Relaxed structures: WTeS on PtSTe

In the stack, the two sheets are strained by up to about 3% to share a cell.

The stack (Pt3S7Te7W4), relaxed in r2SCAN+rVV10:
21
Lattice="6.6033 0 0 -3.3016 5.7186 0 0 0 23.6764" pbc="T T F"
S -1.099 1.906 7.025
S 2.2 3.814 7.025
S -1.101 5.718 7.025
Pt 0 0 8.216
Pt 3.302 1.906 8.211
Pt 0 3.813 8.216
Te 4.398 0.004 9.625
Te 1.107 1.906 9.622
Te 4.4 3.809 9.627
S 0.306 2.077 13.29
S 3.611 2.075 13.28
S -1.338 4.938 13.284
S 1.964 4.933 13.286
W 0.311 0.17 14.779
W 3.613 0.17 14.779
W -1.342 3.031 14.779
W 1.961 3.029 14.779
Te 0.309 2.076 16.697
Te 3.611 2.076 16.696
Te -1.341 4.936 16.697
Te 1.961 4.935 16.697
